Relaxed structures: Fm-3m Pd(100) on I4mm Pb2ZrTiO6(110) [perovskite (100)]

9 cells of Pd(100) on 2 of Pb2ZrTiO6(110), with [01-1] along [1-10]; the film is strained by +0.2% and −2.8% in the plane and +2.0% along its normal. The learned potential PET-MAD placed the film on the substrate, for up to three pairs of terminations. DFT then relaxed up to 6 Å on each side of the interface, with the rest of the substrate held and the rest of the film rigid, and the same atoms of each slab alone.

The interface (O60Pb20Pd54Ti10Zr10), relaxed in r2SCAN+rVV10:
154
Lattice="5.5953 5.7694 0 -5.9489 5.7694 0 0 0 44.8" pbc="T T F"
Pb 1.295 1.424 7.303
O -0.97 1.56 7.274
Pb 1.118 7.194 7.303
O -1.147 7.33 7.274
O 1.714 3.699 7.404
Pb -1.673 3.858 7.373
O 1.538 9.468 7.404
Pb -1.85 9.628 7.373
Ti 1.473 4.09 9.225
O -0.028 5.157 9.165
O -2.957 5.531 9.192
O 2.815 5.531 9.192
Ti 1.296 9.859 9.225
O -0.205 10.926 9.165
O -2.338 2.858 9.324
Zr -1.453 6.898 9.268
Zr 4.319 6.898 9.268
O -2.515 8.627 9.324
O 0.628 2.261 9.369
O 0.451 8.031 9.369
O -4.027 3.916 11.236
O 1.745 3.916 11.236
Pb -1.587 4.093 11.329
Pb -1.764 9.862 11.329
O -1.053 1.112 11.357
O -1.23 6.881 11.357
Pb -4.517 7.1 11.382
Pb 1.255 7.1 11.382
Ti -1.277 1.239 13.315
O 0.276 2.449 13.315
O -2.594 2.515 13.315
Zr -4.265 4.136 13.315
Zr 1.508 4.136 13.315
O -2.616 5.418 13.315
O 3.156 5.418 13.315
O -5.667 5.496 13.315
O 0.105 5.496 13.315
Ti -1.454 7.008 13.315
O 0.1 8.218 13.315
O -2.77 8.285 13.315
O -1.081 1.049 15.265
Pb -1.526 4.279 15.324
O -1.258 6.818 15.265
Pb -4.501 7.164 15.324
Pb 1.271 7.164 15.324
Pb -1.703 10.049 15.324
O -4.056 3.934 15.383
O 1.716 3.933 15.383
Zr -1.29 1.251 17.333
O 0.358 2.534 17.333
O -2.692 2.611 17.333
Ti -4.252 4.124 17.333
Ti 1.52 4.124 17.333
O -2.698 5.334 17.333
O 3.074 5.334 17.333
O -5.568 5.4 17.333
O 0.204 5.4 17.333
Zr -1.467 7.021 17.333
O 0.182 8.303 17.333
O -2.869 8.38 17.333
O -4.056 3.934 19.284
O 1.716 3.933 19.284
Pb -1.526 4.279 19.343
Pb -4.501 7.164 19.343
Pb 1.271 7.164 19.343
Pb -1.703 10.049 19.343
O -1.081 1.049 19.401
O -1.258 6.818 19.401
O -2.577 2.54 21.33
O 0.281 2.464 21.298
Zr 1.566 4.136 21.34
O -2.608 5.389 21.256
O 3.15 5.456 21.32
O -2.825 8.241 21.294
Zr 1.321 9.862 21.338
O -5.601 5.548 21.39
Ti -1.47 7.026 21.354
Ti 4.298 7.004 21.352
O 0.041 8.234 21.362
O 0.085 5.45 21.485
Pb -1.378 4.298 23.165
Pb -4.496 7.035 23.163
O -1.049 1.222 23.335
O -1.566 6.784 23.326
O 1.673 3.764 23.4
O -3.962 4.174 23.414
Pb 1.422 7.024 23.608
Pb -1.579 9.857 23.709
O 0.069 8.38 25.008
O 0.202 5.464 25.053
O 2.946 5.457 25.103
Ti -4.199 4.089 25.241
Ti 1.505 4.121 25.227
Zr -1.252 1.242 25.363
Zr -1.44 6.924 25.371
O 2.734 8.333 25.423
O -0.097 11.116 25.383
O 0.284 2.658 25.506
O -2.761 8.522 25.474
O -2.793 5.356 25.639
Pd 1.933 8.555 27.539
Pd -0.109 10.559 27.528
Pd 0.122 2.873 27.614
Pd -1.855 4.802 27.608
Pd -2.049 8.697 27.551
Pd 1.963 4.848 27.727
Pd -3.864 6.731 27.717
Pd 0.003 6.731 27.707
Pd 3.854 6.672 27.911
Pd -3.785 4.764 29.614
Pd -1.932 6.743 29.647
Pd -0.064 8.675 29.569
Pd 0.213 0.928 29.699
Pd -1.802 2.905 29.676
Pd 2.02 2.881 29.664
Pd 3.938 4.729 29.706
Pd 0.029 4.793 29.655
Pd 1.885 6.753 29.742
Pd -3.842 6.712 31.649
Pd 0.112 2.875 31.672
Pd -1.872 4.805 31.651
Pd 1.972 4.793 31.655
Pd -0.024 6.737 31.652
Pd 3.856 6.715 31.653
Pd -1.981 8.635 31.668
Pd 1.857 8.657 31.663
Pd -0.101 10.549 31.663
Pd 0.173 0.95 33.643
Pd -1.81 2.873 33.643
Pd 2.038 2.873 33.643
Pd -3.793 4.796 33.643
Pd 0.055 4.796 33.643
Pd 3.903 4.796 33.643
Pd -1.928 6.719 33.643
Pd 1.92 6.719 33.643
Pd -0.062 8.642 33.643
Pd 0.11 2.867 35.617
Pd -1.873 4.79 35.617
Pd 1.975 4.79 35.617
Pd -3.856 6.713 35.617
Pd -0.008 6.713 35.617
Pd 3.84 6.713 35.617
Pd -1.991 8.637 35.617
Pd 1.857 8.637 35.617
Pd -0.126 10.56 35.617
Pd 0.167 0.944 37.58
Pd -1.815 2.867 37.58
Pd 2.033 2.867 37.58
Pd -3.799 4.79 37.58
Pd 0.05 4.79 37.58
Pd 3.898 4.79 37.58
Pd -1.933 6.713 37.58
Pd 1.915 6.713 37.58
Pd -0.068 8.637 37.58

The strained slab of Fm-3m Pd(100) alone (Pd54), relaxed in r2SCAN+rVV10:
54
Lattice="5.5953 5.7694 0 -5.9489 5.7694 0 0 0 23.04" pbc="T T F"
Pd 0.115 2.87 6.603
Pd -1.869 4.797 6.6
Pd 1.984 4.79 6.602
Pd -3.851 6.716 6.603
Pd 0.002 6.715 6.601
Pd 3.848 6.714 6.603
Pd -1.982 8.637 6.603
Pd 1.868 8.637 6.602
Pd -0.117 10.559 6.603
Pd 0.176 0.945 8.561
Pd -1.808 2.869 8.563
Pd 2.041 2.868 8.562
Pd -3.789 4.792 8.562
Pd 0.057 4.792 8.56
Pd 3.907 4.79 8.562
Pd -1.924 6.715 8.562
Pd 1.924 6.713 8.562
Pd -0.057 8.637 8.561
Pd 0.117 2.867 10.534
Pd -1.866 4.791 10.534
Pd 1.982 4.79 10.535
Pd -3.848 6.715 10.534
Pd 0 6.713 10.534
Pd 3.848 6.713 10.534
Pd -1.983 8.637 10.534
Pd 1.865 8.636 10.535
Pd -0.117 10.56 10.534
Pd 0.177 0.943 12.503
Pd -1.805 2.866 12.503
Pd 2.043 2.866 12.503
Pd -3.788 4.789 12.503
Pd 0.06 4.789 12.503
Pd 3.908 4.789 12.503
Pd -1.923 6.713 12.503
Pd 1.925 6.713 12.503
Pd -0.058 8.636 12.503
Pd 0.114 2.861 14.477
Pd -1.869 4.784 14.477
Pd 1.979 4.784 14.477
Pd -3.852 6.707 14.477
Pd -0.004 6.707 14.477
Pd 3.844 6.707 14.477
Pd -1.987 8.63 14.477
Pd 1.861 8.63 14.477
Pd -0.122 10.553 14.477
Pd 0.172 0.937 16.44
Pd -1.811 2.861 16.44
Pd 2.037 2.861 16.44
Pd -3.794 4.784 16.44
Pd 0.054 4.784 16.44
Pd 3.902 4.784 16.44
Pd -1.929 6.707 16.44
Pd 1.919 6.707 16.44
Pd -0.064 8.63 16.44

The interface (O60Pb20Pd54Ti10Zr10), relaxed in r2SCAN+rVV10:
154
Lattice="5.5953 5.7694 0 -5.9489 5.7694 0 0 0 43.2" pbc="T T F"
O 0.216 2.483 6.508
O -2.659 5.479 6.516
O 3.113 5.479 6.516
O 0.039 8.253 6.508
O -2.594 2.519 6.594
Zr -4.258 4.131 6.591
Zr 1.514 4.131 6.591
O 0.097 5.491 6.572
O -2.771 8.288 6.594
O -0.08 11.26 6.572
Ti -1.272 1.241 6.691
Ti -1.449 7.011 6.691
Pb -1.467 4.229 8.359
Pb -4.43 7.129 8.384
Pb 1.342 7.129 8.384
Pb -1.644 9.998 8.359
O -1.112 1.079 8.486
O 1.671 3.965 8.539
O -1.289 6.848 8.486
O 1.494 9.734 8.539
O -5.551 5.396 10.542
O 0.221 5.396 10.542
O -2.873 8.36 10.519
O 2.899 8.36 10.519
O 0.354 2.541 10.556
Ti 1.515 4.126 10.559
O -2.693 5.32 10.553
O 3.079 5.32 10.553
Zr -1.466 7.015 10.567
Zr 4.306 7.015 10.567
O 0.177 8.31 10.556
Ti 1.338 9.896 10.559
O -4.056 3.934 12.484
O 1.716 3.933 12.484
Pb -1.526 4.279 12.543
Pb -4.501 7.164 12.543
Pb 1.271 7.164 12.543
Pb -1.703 10.049 12.543
O -1.081 1.049 12.601
O -1.258 6.818 12.601
Ti -1.277 1.239 14.552
O 0.276 2.449 14.552
O -2.594 2.515 14.552
Zr -4.265 4.136 14.552
Zr 1.508 4.136 14.552
O -2.616 5.418 14.552
O 3.156 5.418 14.552
O -5.667 5.496 14.552
O 0.105 5.496 14.552
Ti -1.454 7.008 14.552
O 0.1 8.218 14.552
O -2.77 8.285 14.552
O -1.081 1.049 16.502
O -1.258 6.818 16.502
O -4.056 3.934 16.62
O 1.716 3.933 16.62
Pb -1.526 4.279 16.561
Pb -4.501 7.164 16.561
Pb 1.271 7.164 16.561
Pb -1.703 10.049 16.561
Zr -1.29 1.251 18.57
O 0.358 2.534 18.57
O -2.692 2.611 18.57
Ti -4.252 4.124 18.57
Ti 1.52 4.124 18.57
O -2.698 5.334 18.57
O 3.074 5.334 18.57
O -5.568 5.4 18.57
O 0.204 5.4 18.57
Zr -1.467 7.021 18.57
O 0.182 8.303 18.57
O -2.869 8.38 18.57
O -4.01 3.93 20.512
O 1.644 3.943 20.523
Pb -1.478 4.268 20.514
Pb 1.342 7.178 20.5
O -1.094 1.081 20.635
O -1.259 6.7 20.628
Pb -4.523 7.188 20.555
Pb -1.657 10.135 20.599
O 0.162 8.15 22.39
O 3.052 5.525 22.539
Ti -1.429 7.09 22.539
O -2.696 8.377 22.459
O -0.151 11.146 22.512
O 0.337 2.381 22.557
Zr -4.225 4.117 22.598
Zr 1.558 4.108 22.622
Ti -1.276 1.266 22.68
O -2.532 2.609 22.681
O -0.003 5.356 22.738
O -2.705 5.523 22.711
Pb -1.517 9.995 24.436
O -1.005 0.975 24.534
Pb -1.396 4.65 24.47
O -1.188 7.021 24.499
Pb -4.514 7.138 24.535
Pb 1.297 7.193 24.52
O 1.788 3.758 24.638
O 1.15 9.546 24.629
Pd -1.445 7.838 26.612
Pd 2.427 4.07 26.664
Pd 4.345 6.066 26.661
Pd 0.476 9.816 26.672
Pd 0.518 5.947 26.945
Pd -3.301 5.955 26.885
Pd 0.64 2.127 27.024
Pd -1.329 3.997 27.017
Pd 2.392 7.883 26.983
Pd -1.512 9.802 28.605
Pd -5.259 5.916 28.833
Pd 2.501 5.904 28.829
Pd -3.328 7.9 28.832
Pd 0.414 7.922 28.836
Pd -1.28 2.08 28.938
Pd -3.29 4.049 28.898
Pd 0.612 4.042 28.926
Pd -1.407 5.986 28.887
Pd 0.663 2.098 30.849
Pd 2.543 4.028 30.837
Pd 4.384 5.92 30.833
Pd -3.328 5.968 30.849
Pd 0.535 5.971 30.84
Pd -1.459 7.911 30.832
Pd 2.378 7.874 30.84
Pd 0.383 9.807 30.837
Pd -1.34 4.039 30.869
Pd -1.278 2.111 32.827
Pd -3.261 4.034 32.827
Pd 0.587 4.034 32.827
Pd -5.244 5.957 32.827
Pd -1.395 5.957 32.827
Pd 2.453 5.957 32.827
Pd -3.378 7.88 32.827
Pd 0.469 7.88 32.827
Pd -1.513 9.803 32.827
Pd 0.642 2.105 34.801
Pd -1.341 4.028 34.801
Pd 2.507 4.028 34.801
Pd -3.324 5.951 34.801
Pd 0.524 5.951 34.801
Pd 4.372 5.951 34.801
Pd -1.459 7.875 34.801
Pd 2.389 7.875 34.801
Pd 0.406 9.798 34.801
Pd -1.283 2.105 36.764
Pd -3.266 4.028 36.764
Pd 0.582 4.028 36.764
Pd -5.249 5.951 36.764
Pd -1.401 5.951 36.764
Pd 2.447 5.951 36.764
Pd -3.384 7.875 36.764
Pd 0.464 7.875 36.764
Pd -1.519 9.798 36.764
